Relaxed point defects in Ba4TiBi4 (P-43n)

Each is one defect in a periodic cell, named by the atoms that it adds and removes. Nearby atoms may have rearranged, and its site needn't be the most stable one. Unless it was free, the lattice is the bulk crystal's, which may come from another functional.

Ba in place of one Bi atom (Ba33Bi31Ti8, charge +2, atomic moments summing to 0.8 μB), loosely relaxed in r2SCAN+rVV10:
72
Lattice="14.4494 0 0 0 14.4494 0 0 0 14.4494" pbc="T T T"
Ti 14.424 0.01 0.016
Ti 3.572 7.191 0.009
Ti 10.812 7.228 0.024
Bi 1.899 5.428 1.125
Ba 9.304 1.906 1.416
Ba 5.109 12.38 1.46
Bi 12.851 1.539 1.627
Bi 9.304 5.545 1.601
Bi 1.559 12.889 1.623
Bi 12.321 8.769 1.69
Bi 5.01 8.717 1.754
Ba 12.934 5.061 1.898
Ba 1.351 9.393 2.03
Bi 5.649 1.572 2.121
Ba 2.11 2.01 2.08
Ba 5.845 5.166 2.102
Ba 12.312 12.348 2.098
Bi 8.764 12.74 2.133
Ba 8.562 9.147 2.154
Ti 7.229 14.406 3.647
Ba 2.038 5.817 4.351
Bi 8.919 1.546 5.129
Ba 12.505 1.4 5.158
Ba 9.355 5.112 5.16
Ba 5.069 9.332 5.212
Bi 5.584 12.851 5.176
Ba 2.004 13.153 5.172
Ba 12.254 8.698 5.267
Bi 12.996 5.311 5.542
Bi 12.848 12.334 5.645
Bi 1.859 2.354 5.692
Bi 5.452 5.606 5.716
Bi 8.67 8.771 5.729
Bi 1.544 9.149 5.702
Ba 5.358 2.067 5.849
Ba 9.21 12.327 5.849
Ti 14.322 3.548 7.074
Ti 0 10.823 7.24
Ti 7.127 7.139 7.267
Ba 2.442 6.128 7.721
Ba 9.237 2 8.65
Ba 5.29 12.229 8.65
Bi 8.858 5.596 8.794
Bi 1.629 12.504 8.758
Bi 12.81 2.141 8.858
Bi 5.43 8.536 8.888
Bi 12.894 9.317 8.917
Ba 12.345 5.797 9.196
Bi 5.521 1.383 9.308
Ba 1.933 1.494 9.329
Ba 9.29 9.249 9.373
Bi 8.875 12.801 9.358
Ba 12.479 13.068 9.358
Ba 5.534 4.857 9.616
Ba 2.067 9.176 9.606
Ti 7.213 14.373 10.873
Ba 1.426 5.202 12.113
Bi 8.736 1.648 12.342
Ba 12.317 2.128 12.393
Ba 8.693 5.24 12.414
Ba 5.8 9.14 12.44
Ba 2.107 12.485 12.41
Bi 5.657 12.726 12.4
Ba 13.001 9.355 12.549
Bi 12.366 5.714 12.787
Bi 1.515 1.642 12.884
Bi 9.281 8.875 12.933
Bi 12.851 12.893 12.891
Bi 5.159 5.555 12.958
Bi 2.069 8.899 12.983
Ba 5.081 1.905 13.089
Ba 9.313 12.464 13.083

Ba in place of one Bi atom (Ba33Bi31Ti8, charge +4, atomic moments summing to 0.7 μB), relaxed in r2SCAN+rVV10:
72
Lattice="14.4494 0 0 0 14.4494 0 0 0 14.4494" pbc="T T T"
Ti 14.424 0.01 0.028
Ti 10.802 7.227 0.025
Bi 1.897 5.418 1.166
Ba 9.305 1.903 1.413
Ba 5.117 12.39 1.454
Bi 12.859 1.541 1.645
Bi 9.297 5.539 1.596
Bi 1.561 12.886 1.628
Bi 5 8.708 1.705
Bi 12.313 8.759 1.692
Ba 12.918 5.06 1.907
Ba 5.831 5.154 2.043
Ba 1.336 9.391 2.005
Bi 5.657 1.577 2.125
Ba 2.118 2.001 2.097
Ba 8.552 9.147 2.147
Ba 12.304 12.344 2.096
Bi 8.762 12.733 2.136
Ti 7.24 14.406 3.642
Ba 2.019 5.827 4.358
Ba 12.52 1.419 5.144
Bi 8.946 1.54 5.132
Ba 9.337 5.103 5.141
Ba 5.092 9.366 5.155
Bi 5.585 12.862 5.172
Ba 2.018 13.15 5.164
Ba 12.242 8.699 5.257
Bi 13.007 5.311 5.58
Bi 5.44 5.615 5.7
Bi 8.656 8.766 5.741
Bi 1.563 9.126 5.714
Bi 12.858 12.339 5.652
Ba 5.386 2.055 5.83
Bi 1.885 2.418 5.795
Ba 9.214 12.328 5.844
Ti 14.387 3.657 7.155
Ti 14.442 10.812 7.227
Ti 7.108 7.146 7.26
Ba 2.66 6.318 7.674
Ba 5.306 12.205 8.633
Ba 9.249 1.987 8.651
Bi 1.62 12.495 8.748
Bi 8.838 5.6 8.775
Bi 12.918 2.235 8.905
Bi 5.376 8.497 8.883
Bi 12.894 9.316 8.914
Ba 12.225 5.847 9.208
Bi 5.524 1.342 9.273
Ba 1.984 1.368 9.362
Ba 9.269 9.275 9.383
Bi 8.885 12.811 9.352
Ba 12.48 13.064 9.379
Ba 5.644 4.754 9.566
Ba 2.032 9.273 9.59
Ti 7.213 14.366 10.873
Bi 8.717 1.665 12.326
Ba 1.343 5.121 12.269
Ba 12.29 2.116 12.436
Ba 8.663 5.246 12.44
Ba 5.792 9.136 12.436
Ba 2.106 12.465 12.443
Bi 5.651 12.715 12.382
Ba 12.973 9.365 12.554
Bi 12.349 5.706 12.778
Bi 1.512 1.634 12.879
Bi 5.073 5.533 12.852
Bi 2.037 8.835 12.934
Bi 9.275 8.868 12.927
Bi 12.854 12.902 12.896
Ba 5.081 1.877 13.092
Ba 9.311 12.462 13.088
Ti 3.558 7.17 14.434

Ti in place of one Bi atom (Ba32Bi31Ti9, charge +1, atomic moments summing to 1.3 μB), loosely relaxed in r2SCAN+rVV10:
72
Lattice="14.4494 0 0 0 14.4494 0 0 0 14.4494" pbc="T T T"
Ti 0.07 0 0.086
Ba 9.346 1.987 1.438
Ba 5.145 12.52 1.436
Bi 9.272 5.598 1.482
Bi 5.072 8.898 1.518
Bi 12.918 1.589 1.638
Bi 2.056 5.634 1.586
Bi 12.307 8.844 1.567
Bi 1.607 12.878 1.706
Ba 12.986 5.16 1.853
Ba 1.37 9.332 1.925
Ba 5.772 5.297 2.081
Ba 8.592 9.207 2.074
Ba 12.367 12.386 2.143
Bi 8.807 12.818 2.138
Bi 5.686 1.691 2.166
Ba 2.116 2.125 2.276
Ti 7.248 0.016 3.663
Ba 9.176 5.15 5.043
Ba 12.47 1.483 5.107
Ba 1.941 5.866 5.139
Ba 5.071 9.359 5.097
Bi 8.926 1.564 5.191
Ba 12.257 8.772 5.173
Bi 5.597 12.909 5.174
Ba 2.01 13.097 5.226
Bi 12.624 5.35 5.324
Bi 1.513 9.35 5.54
Bi 5.483 5.717 5.645
Bi 8.714 8.833 5.642
Bi 12.84 12.481 5.723
Ba 5.374 2.153 5.881
Ba 9.222 12.374 5.855
Bi 1.863 2.226 6.024
Ti 14.119 3.734 6.868
Ti 7.148 7.24 7.204
Ti 14.44 10.851 7.228
Ti 1.106 3.885 8.352
Ba 9.401 2.112 8.683
Ba 5.369 12.322 8.664
Bi 8.724 5.62 8.751
Bi 5.586 8.786 8.813
Bi 12.848 9.341 8.833
Bi 1.723 12.182 8.873
Ba 12.254 5.87 9.048
Bi 13.2 2.262 9.06
Ba 2.07 8.52 9.134
Bi 5.752 1.608 9.344
Ba 5.116 5.089 9.292
Ba 9.29 9.324 9.306
Bi 8.974 12.896 9.357
Ba 12.568 13.098 9.397
Ba 2.253 1.04 9.574
Ti 7.317 0.003 10.88
Ba 8.614 5.248 12.305
Ba 5.792 9.21 12.336
Bi 8.893 1.65 12.384
Ba 1.389 5.05 12.447
Ba 13.013 9.356 12.428
Bi 5.671 12.832 12.354
Ba 12.419 2.145 12.478
Ba 2.129 12.258 12.489
Bi 12.34 5.725 12.684
Bi 2.033 8.711 12.724
Bi 5.086 5.573 12.828
Bi 9.274 8.892 12.833
Bi 12.936 12.905 12.932
Bi 1.703 1.56 13.03
Ba 5.225 1.987 13.113
Ba 9.379 12.475 13.085
Ti 3.575 7.22 14.404
Ti 10.802 7.255 14.38

Ti in place of one Bi atom (Ba32Bi31Ti9, charge +3, atomic moments summing to 1.6 μB), loosely relaxed in r2SCAN+rVV10:
72
Lattice="14.4494 0 0 0 14.4494 0 0 0 14.4494" pbc="T T T"
Ti 10.796 7.214 0
Ti 0.034 14.435 0.083
Ba 9.382 1.941 1.45
Ba 5.143 12.471 1.441
Bi 2.039 5.557 1.476
Bi 9.324 5.557 1.592
Bi 5.064 8.823 1.571
Bi 12.341 8.832 1.556
Bi 12.951 1.578 1.714
Bi 1.592 12.851 1.689
Ba 13.02 5.135 1.977
Ba 5.84 5.228 1.998
Ba 1.378 9.3 1.988
Bi 5.727 1.64 2.12
Ba 8.575 9.179 2.06
Bi 8.793 12.766 2.133
Ba 2.167 2.044 2.157
Ba 12.342 12.388 2.155
Ti 7.273 14.438 3.647
Ba 2.331 5.692 4.9
Ba 12.124 8.805 5.028
Ba 9.297 5.102 5.114
Ba 5.11 9.329 5.13
Bi 8.997 1.532 5.159
Bi 5.58 12.88 5.156
Ba 1.992 13.089 5.223
Ba 12.613 1.478 5.274
Bi 12.901 5.301 5.64
Bi 5.701 5.64 5.571
Bi 8.734 8.814 5.635
Bi 1.519 9.017 5.663
Ba 5.393 2.081 5.836
Bi 12.857 12.326 5.759
Bi 1.793 2.296 5.902
Ba 9.212 12.367 5.858
Ti 14.415 7.124 7.184
Ti 7.212 7.206 7.202
Ti 0.098 3.914 7.337
Ti 0.018 10.703 7.264
Ba 9.266 2.039 8.677
Ba 5.345 12.313 8.66
Bi 8.663 5.556 8.806
Bi 5.686 8.766 8.81
Bi 12.961 8.991 8.827
Bi 1.687 12.157 8.854
Bi 13.041 2.297 8.967
Ba 5.104 5.045 9.2
Bi 5.623 1.541 9.336
Ba 9.321 9.299 9.296
Ba 2.048 1.191 9.389
Ba 12.006 5.69 9.443
Ba 2.303 8.639 9.405
Bi 8.957 12.853 9.373
Ba 12.561 13.094 9.385
Ti 7.264 14.42 10.879
Bi 8.821 1.618 12.389
Ba 1.334 5.046 12.426
Ba 8.55 5.214 12.391
Ba 5.831 9.184 12.372
Bi 5.675 12.784 12.37
Ba 12.358 2.064 12.486
Ba 13.008 9.319 12.462
Ba 2.13 12.307 12.467
Bi 5.018 5.568 12.72
Bi 9.315 8.82 12.818
Bi 1.605 1.536 12.923
Bi 12.349 5.613 12.897
Bi 2.006 8.768 12.858
Bi 12.903 12.869 12.934
Ba 5.146 1.945 13.059
Ba 9.348 12.431 13.084
Ti 3.583 7.192 14.397

Ti in place of one Bi atom (Ba32Bi31Ti9, charge +5), relaxed in r2SCAN+rVV10:
72
Lattice="14.4494 0 0 0 14.4494 0 0 0 14.4494" pbc="T T T"
Ti 0.034 14.433 0.087
Ba 9.381 1.946 1.447
Ba 5.145 12.48 1.436
Bi 2.048 5.563 1.482
Bi 12.34 8.854 1.533
Bi 9.35 5.571 1.609
Bi 5.042 8.833 1.566
Bi 12.961 1.587 1.724
Bi 1.586 12.852 1.699
Ba 13.031 5.142 1.941
Ba 1.375 9.305 1.939
Ba 5.853 5.235 1.979
Ba 8.56 9.186 2.047
Bi 5.733 1.654 2.133
Ba 2.185 2.048 2.124
Ba 12.326 12.396 2.132
Bi 8.787 12.768 2.144
Ti 7.271 14.442 3.649
Ba 2.371 5.659 4.87
Ba 12.066 8.833 4.962
Ba 9.254 5.092 5.106
Ba 5.146 9.339 5.116
Ba 12.576 1.45 5.242
Bi 9.003 1.529 5.167
Bi 5.578 12.886 5.164
Ba 2.028 13.134 5.192
Bi 5.698 5.643 5.575
Bi 8.72 8.826 5.637
Bi 12.927 5.3 5.68
Bi 1.469 8.974 5.697
Ba 5.422 2.084 5.836
Bi 12.872 12.332 5.771
Bi 1.771 2.308 5.947
Ba 9.173 12.376 5.859
Ti 14.33 7.179 7.098
Ti 7.204 7.21 7.202
Ti 0.014 10.753 7.264
Ti 0.16 3.927 7.394
Ba 9.243 2.038 8.682
Ba 5.379 12.301 8.666
Bi 8.673 5.563 8.795
Bi 5.662 8.756 8.806
Bi 12.983 8.94 8.762
Bi 1.684 12.103 8.861
Bi 13.117 2.326 8.972
Ba 5.163 5.027 9.217
Bi 5.627 1.528 9.322
Ba 9.268 9.305 9.297
Ba 2.101 1.13 9.43
Ba 2.309 8.542 9.425
Bi 8.967 12.852 9.369
Ba 12.528 13.154 9.425
Ba 11.976 5.659 9.497
Ti 7.266 14.418 10.876
Bi 8.818 1.624 12.378
Ba 8.55 5.219 12.403
Ba 5.831 9.191 12.37
Bi 5.672 12.785 12.357
Ba 12.341 2.07 12.534
Ba 1.344 5.024 12.468
Ba 12.997 9.331 12.474
Ba 2.142 12.279 12.504
Bi 5.011 5.569 12.716
Bi 1.985 8.745 12.842
Bi 9.324 8.822 12.806
Bi 1.605 1.519 12.919
Bi 12.362 5.624 12.901
Bi 12.903 12.871 12.936
Ba 5.155 1.947 13.066
Ba 9.342 12.434 13.09
Ti 3.581 7.194 14.387
Ti 10.797 7.222 14.447

Ti in place of one Bi atom (Ba32Bi31Ti9, charge -1), loosely relaxed in r2SCAN+rVV10:
72
Lattice="14.4494 0 0 0 14.4494 0 0 0 14.4494" pbc="T T T"
Ti 14.443 14.447 0
Ti 3.606 7.205 0.068
Ba 9.325 1.886 1.365
Bi 9.356 5.47 1.42
Ba 5.076 12.456 1.448
Bi 12.869 1.573 1.564
Bi 12.332 8.755 1.585
Bi 1.531 12.853 1.6
Bi 2.12 5.592 1.687
Bi 5.059 8.835 1.728
Ba 13.08 5.107 1.871
Ba 8.587 9.101 2.001
Ba 1.374 9.304 2.002
Bi 5.681 1.642 2.098
Ba 2.126 2.071 2.134
Ba 12.295 12.323 2.071
Bi 8.728 12.707 2.07
Ba 5.901 5.259 2.278
Ti 7.22 14.409 3.609
Ba 9.609 4.98 4.977
Ba 12.564 1.376 5.094
Bi 8.976 1.451 5.06
Ba 12.286 8.612 5.191
Bi 5.534 12.923 5.162
Ba 1.949 13.038 5.153
Ba 2.279 5.841 5.277
Ba 5.082 9.35 5.307
Bi 8.661 8.511 5.402
Bi 13.054 5.143 5.476
Bi 1.49 9.306 5.596
Bi 12.726 12.333 5.613
Bi 1.775 2.108 5.692
Ba 5.431 2.298 5.809
Ba 9.112 12.158 5.782
Ti 6.866 6.104 6.098
Ti 0.05 3.6 7.206
Ti 14.356 10.834 7.22
Ti 7.14 7.547 7.535
Bi 8.648 5.411 8.509
Ba 9.203 2.001 8.553
Bi 12.802 2.09 8.735
Ba 5.161 12.477 8.677
Bi 12.727 9.316 8.819
Bi 1.53 12.374 8.8
Bi 1.528 5.153 8.879
Ba 12.245 5.793 9.077
Bi 5.433 9.077 9.073
Ba 1.987 8.659 9.236
Ba 1.986 1.422 9.341
Ba 5.063 5.301 9.328
Ba 9.175 9.35 9.34
Bi 8.788 12.87 9.285
Ba 12.394 13.044 9.313
Bi 5.57 1.679 9.353
Ti 7.19 0.035 10.833
Ba 8.602 5.225 12.182
Bi 8.834 1.638 12.315
Ba 12.366 2.11 12.306
Ba 13.015 9.344 12.419
Ba 2.08 12.327 12.354
Bi 5.629 12.868 12.398
Ba 1.43 5.129 12.475
Ba 5.763 9.247 12.479
Bi 12.369 5.668 12.671
Bi 9.296 8.839 12.816
Bi 1.587 1.577 12.891
Bi 5.165 5.606 12.948
Bi 2.059 8.768 12.867
Bi 12.844 12.891 12.861
Ba 9.289 12.466 13.01
Ba 5.132 2.019 13.065
Ti 10.834 7.181 14.358

Ti in place of one Bi atom (Ba32Bi31Ti9, charge +2, atomic moments summing to 2.5 μB), loosely relaxed in r2SCAN+rVV10:
72
Lattice="14.4494 0 0 0 14.4494 0 0 0 14.4494" pbc="T T T"
Ti 10.802 7.216 0.005
Ti 0.038 14.435 0.082
Ba 9.399 1.947 1.447
Bi 2.036 5.546 1.449
Ba 5.143 12.461 1.441
Bi 9.321 5.558 1.593
Bi 5.069 8.814 1.583
Bi 12.345 8.828 1.57
Bi 12.952 1.564 1.719
Bi 1.598 12.844 1.681
Ba 13.03 5.118 1.966
Ba 5.833 5.225 2
Ba 1.39 9.29 1.991
Bi 5.731 1.633 2.115
Ba 8.576 9.177 2.081
Bi 8.798 12.765 2.135
Ba 2.165 2.043 2.177
Ba 12.352 12.384 2.162
Ti 7.274 14.436 3.653
Ba 2.333 5.687 4.893
Ba 9.275 5.098 5.124
Ba 12.145 8.773 5.061
Ba 5.106 9.321 5.145
Bi 9.002 1.524 5.162
Bi 5.581 12.877 5.155
Ba 1.991 13.121 5.23
Ba 12.646 1.485 5.305
Bi 12.845 5.274 5.598
Bi 5.706 5.65 5.57
Bi 8.739 8.822 5.644
Bi 1.491 8.993 5.685
Bi 12.851 12.325 5.743
Ba 5.378 2.088 5.839
Bi 1.785 2.311 5.874
Ba 9.214 12.364 5.862
Ti 14.426 6.931 7.209
Ti 7.212 7.214 7.21
Ti 0.013 10.698 7.258
Ti 0.131 4.037 7.366
Ba 9.282 2.041 8.686
Ba 5.343 12.328 8.665
Bi 8.644 5.555 8.81
Bi 5.689 8.781 8.818
Bi 12.977 8.985 8.813
Bi 1.692 12.195 8.847
Bi 13.025 2.31 8.951
Ba 5.015 5.055 9.198
Bi 5.619 1.547 9.344
Ba 9.336 9.299 9.293
Ba 2.021 1.249 9.357
Ba 12.008 5.683 9.444
Ba 2.295 8.599 9.399
Bi 8.961 12.856 9.376
Ba 12.559 13.116 9.379
Ti 7.263 14.423 10.876
Ba 1.341 5.066 12.323
Bi 8.814 1.619 12.396
Ba 8.553 5.207 12.389
Ba 5.833 9.191 12.372
Ba 2.132 12.322 12.446
Bi 5.682 12.781 12.375
Ba 12.355 2.062 12.479
Ba 13.021 9.312 12.47
Bi 5.032 5.567 12.732
Bi 9.32 8.828 12.825
Bi 1.6 1.548 12.922
Bi 12.355 5.615 12.906
Bi 2.026 8.786 12.862
Bi 12.904 12.866 12.936
Ba 5.138 1.951 13.054
Ba 9.354 12.436 13.081
Ti 3.584 7.188 14.398

Ti in place of one Bi atom (Ba32Bi31Ti9, charge +4, atomic moments summing to 2.2 μB), relaxed in r2SCAN+rVV10:
72
Lattice="14.4494 0 0 0 14.4494 0 0 0 14.4494" pbc="T T T"
Ti 10.798 7.215 -0.001
Ti 0.03 14.432 0.081
Ba 9.383 1.937 1.443
Ba 5.146 12.465 1.44
Bi 2.031 5.555 1.459
Bi 9.33 5.558 1.595
Bi 5.057 8.821 1.581
Bi 12.346 8.827 1.558
Bi 12.949 1.574 1.715
Bi 1.59 12.852 1.687
Ba 13.017 5.127 1.965
Ba 5.844 5.227 1.99
Ba 1.383 9.303 1.969
Bi 5.727 1.642 2.125
Ba 2.176 2.041 2.132
Ba 8.573 9.177 2.056
Ba 12.337 12.384 2.14
Bi 8.792 12.765 2.138
Ti 7.27 14.437 3.647
Ba 2.341 5.699 4.832
Ba 12.109 8.828 5.015
Ba 9.262 5.101 5.11
Ba 5.123 9.333 5.128
Ba 12.578 1.437 5.244
Bi 8.993 1.532 5.163
Bi 5.575 12.883 5.156
Ba 1.998 13.09 5.21
Bi 5.682 5.64 5.585
Bi 8.734 8.81 5.635
Bi 12.903 5.305 5.659
Bi 1.511 8.993 5.679
Ba 5.401 2.082 5.832
Bi 12.853 12.317 5.755
Bi 1.775 2.322 5.907
Ba 9.199 12.363 5.855
Ti 14.419 7.116 7.182
Ti 7.207 7.21 7.199
Ti 0.112 3.928 7.348
Ti 0.014 10.707 7.258
Ba 9.244 2.032 8.679
Ba 5.364 12.318 8.655
Bi 8.648 5.55 8.803
Bi 5.694 8.767 8.816
Bi 12.985 8.96 8.819
Bi 1.685 12.165 8.844
Bi 13.063 2.329 8.963
Ba 5.161 5.045 9.228
Bi 5.617 1.538 9.329
Ba 9.311 9.307 9.293
Ba 2.063 1.171 9.397
Ba 2.341 8.706 9.435
Bi 8.965 12.857 9.371
Ba 12.554 13.093 9.393
Ba 11.942 5.698 9.472
Ti 7.263 14.418 10.876
Bi 8.817 1.62 12.381
Ba 8.55 5.208 12.407
Ba 5.841 9.184 12.383
Bi 5.679 12.78 12.365
Ba 12.347 2.062 12.504
Ba 1.34 5.041 12.472
Ba 13.013 9.317 12.477
Ba 2.137 12.307 12.48
Bi 5.018 5.565 12.73
Bi 9.327 8.822 12.812
Bi 1.6 1.532 12.912
Bi 12.358 5.61 12.903
Bi 2.008 8.767 12.863
Bi 12.905 12.867 12.93
Ba 5.149 1.942 13.06
Ba 9.348 12.432 13.084
Ti 3.59 7.197 14.398

Ti in place of one Ba atom (Ba31Bi32Ti9, charge +2), loosely relaxed in r2SCAN+rVV10:
72
Lattice="14.4494 0 0 0 14.4494 0 0 0 14.4494" pbc="T T T"
Ti 10.88 7.217 0.007
Ti 0.056 0.06 0.088
Ti 3.512 6.93 0.107
Ba 9.574 1.939 1.421
Bi 2.276 4.796 1.442
Ba 5.138 12.212 1.456
Bi 9.389 5.523 1.55
Bi 12.385 8.811 1.662
Bi 1.731 13.183 1.714
Bi 13.15 1.667 1.753
Bi 4.961 8.531 1.786
Ba 13.194 5.161 1.928
Ti 1.999 1.979 2.007
Ba 1.399 9.6 1.959
Ba 8.573 9.129 2.134
Bi 8.667 12.906 2.133
Ba 5.915 4.938 2.201
Ba 12.301 12.377 2.152
Bi 4.811 1.428 2.294
Ti 6.927 0.092 3.568
Bi 1.436 2.267 4.817
Ba 2.178 5.913 4.933
Bi 8.534 1.769 5.004
Ba 9.357 5.237 5.116
Ba 12.187 1.417 5.159
Bi 5.506 12.916 5.202
Ba 1.907 13.193 5.213
Ba 12.316 8.672 5.253
Ba 5.09 9.361 5.255
Bi 12.913 5.158 5.534
Bi 1.53 9.383 5.543
Bi 5.66 5.673 5.687
Bi 8.762 8.887 5.686
Bi 12.74 12.394 5.709
Ba 9.088 12.432 5.802
Ba 4.917 2.188 5.936
Ti 0.093 3.509 6.936
Ti 14.44 10.875 7.238
Ti 7.235 7.234 7.255
Bi 1.772 4.952 8.537
Ba 9.135 2.1 8.602
Bi 12.917 2.079 8.697
Ba 5.241 12.318 8.708
Bi 8.88 5.656 8.786
Bi 5.67 8.764 8.906
Bi 12.926 9.292 8.875
Bi 1.641 12.369 8.854
Ba 12.431 5.758 9.117
Ba 2.116 8.57 9.154
Bi 8.866 12.906 9.341
Bi 5.524 1.533 9.401
Ba 5.235 5.099 9.374
Ba 9.347 9.331 9.369
Ba 12.456 13.038 9.373
Ba 1.939 1.397 9.62
Ti 7.215 14.44 10.894
Ba 1.418 5.134 12.209
Ba 12.381 2.119 12.334
Ba 8.681 5.247 12.341
Bi 8.814 1.642 12.399
Ba 2.115 12.306 12.42
Bi 5.673 12.762 12.426
Ba 5.765 9.097 12.456
Ba 13.04 9.332 12.472
Bi 12.396 5.681 12.758
Bi 5.168 5.53 12.931
Bi 2.084 8.676 12.926
Bi 9.303 8.863 12.94
Bi 12.924 12.925 12.962
Ba 9.331 12.45 13.081
Bi 1.669 1.736 13.198
Ba 5.167 1.918 13.213

Ti in place of one Ba atom (Ba31Bi32Ti9, charge +3, atomic moments summing to 0.6 μB), loosely relaxed in r2SCAN+rVV10:
72
Lattice="14.4494 0 0 0 14.4494 0 0 0 14.4494" pbc="T T T"
Ti 10.883 7.214 0.01
Ti 0.056 0.06 0.081
Ti 3.511 6.925 0.11
Ba 9.617 1.946 1.411
Bi 2.29 4.761 1.429
Ba 5.158 12.143 1.419
Bi 9.396 5.518 1.56
Bi 12.394 8.807 1.659
Bi 1.77 13.211 1.704
Bi 13.165 1.668 1.759
Bi 4.957 8.508 1.799
Ba 13.21 5.175 1.912
Ti 1.936 1.986 1.991
Ba 1.405 9.623 1.959
Ba 8.577 9.116 2.14
Ba 12.306 12.377 2.149
Bi 8.675 12.914 2.123
Ba 5.934 4.948 2.222
Bi 4.706 1.327 2.359
Ti 6.949 0.11 3.537
Bi 1.403 2.276 4.781
Ba 2.187 5.931 4.932
Bi 8.514 1.788 4.997
Ba 9.356 5.252 5.128
Bi 5.463 12.978 5.144
Ba 12.186 1.412 5.167
Ba 1.852 13.227 5.218
Ba 12.326 8.674 5.264
Ba 5.088 9.335 5.262
Bi 12.932 5.141 5.524
Bi 1.532 9.399 5.531
Bi 5.664 5.689 5.693
Bi 8.765 8.899 5.693
Bi 12.728 12.388 5.706
Ba 9.108 12.435 5.805
Ba 4.915 2.224 5.966
Ti 0.098 3.497 6.944
Ti 14.441 10.878 7.236
Ti 7.244 7.246 7.265
Bi 1.784 4.945 8.521
Ba 9.134 2.11 8.615
Bi 12.92 2.077 8.693
Ba 5.242 12.323 8.712
Bi 8.884 5.662 8.791
Bi 1.642 12.373 8.843
Bi 5.672 8.771 8.91
Bi 12.934 9.29 8.871
Ba 12.432 5.761 9.114
Ba 2.118 8.571 9.146
Bi 8.857 12.915 9.333
Bi 5.518 1.536 9.413
Ba 5.245 5.106 9.385
Ba 9.351 9.336 9.371
Ba 12.458 13.036 9.372
Ba 1.941 1.394 9.637
Ti 7.215 14.443 10.897
Ba 1.421 5.141 12.194
Ba 12.377 2.118 12.324
Ba 8.684 5.245 12.347
Bi 8.807 1.64 12.409
Ba 2.114 12.3 12.409
Bi 5.667 12.757 12.414
Ba 5.767 9.086 12.454
Ba 13.043 9.33 12.472
Bi 12.397 5.672 12.762
Bi 2.088 8.667 12.933
Bi 5.161 5.503 12.955
Bi 9.302 8.861 12.952
Bi 12.924 12.922 12.966
Ba 9.331 12.447 13.07
Bi 1.67 1.739 13.202
Ba 5.172 1.892 13.236

Ti in place of one Ba atom (Ba31Bi32Ti9, charge +1, atomic moments summing to 0.9 μB), relaxed in r2SCAN+rVV10:
72
Lattice="14.4494 0 0 0 14.4494 0 0 0 14.4494" pbc="T T T"
Ti 10.875 7.218 0.007
Ti 0.053 0.059 0.079
Ti 3.532 6.942 0.118
Ba 9.488 1.936 1.431
Bi 2.238 4.892 1.469
Ba 5.123 12.276 1.461
Bi 9.38 5.536 1.557
Bi 13.08 1.678 1.686
Bi 12.377 8.817 1.658
Bi 1.663 13.093 1.706
Bi 5 8.577 1.771
Ti 1.845 1.847 1.878
Ba 13.176 5.171 1.939
Ba 1.406 9.505 1.962
Ba 8.576 9.142 2.142
Ba 12.305 12.375 2.14
Bi 8.681 12.882 2.123
Ba 5.899 4.973 2.198
Bi 4.909 1.452 2.261
Ti 6.944 0.094 3.574
Bi 1.464 2.229 4.934
Bi 8.589 1.748 5.029
Ba 2.171 5.894 4.993
Ba 12.28 1.431 5.145
Ba 9.345 5.237 5.128
Bi 5.517 12.907 5.211
Ba 1.928 13.18 5.201
Ba 12.313 8.68 5.269
Ba 5.095 9.343 5.26
Bi 12.908 5.18 5.535
Bi 1.534 9.37 5.563
Bi 5.671 5.676 5.704
Bi 8.764 8.891 5.701
Bi 12.752 12.394 5.697
Ba 9.108 12.447 5.801
Ba 4.979 2.172 5.924
Ti 0.093 3.542 6.959
Ti 14.441 10.874 7.235
Ti 7.239 7.239 7.273
Ba 9.154 2.111 8.602
Bi 1.748 5.004 8.597
Bi 12.892 2.087 8.699
Ba 5.253 12.315 8.707
Bi 8.885 5.667 8.803
Bi 1.645 12.365 8.844
Bi 5.67 8.77 8.916
Bi 12.918 9.304 8.88
Ba 12.443 5.766 9.119
Ba 2.111 8.576 9.169
Bi 8.87 12.913 9.34
Bi 5.542 1.537 9.396
Ba 5.231 5.1 9.373
Ba 9.339 9.332 9.366
Ba 12.469 13.043 9.354
Ba 1.946 1.404 9.511
Ti 7.217 14.442 10.892
Ba 12.375 2.115 12.329
Ba 1.427 5.121 12.292
Ba 8.672 5.251 12.346
Bi 8.816 1.642 12.396
Ba 2.107 12.307 12.407
Bi 5.671 12.758 12.417
Ba 5.763 9.108 12.471
Ba 13.041 9.329 12.477
Bi 12.392 5.677 12.767
Bi 5.173 5.515 12.936
Bi 2.084 8.682 12.91
Bi 9.303 8.866 12.941
Bi 12.912 12.921 12.952
Bi 1.675 1.664 13.103
Ba 9.313 12.465 13.074
Ba 5.168 1.922 13.206
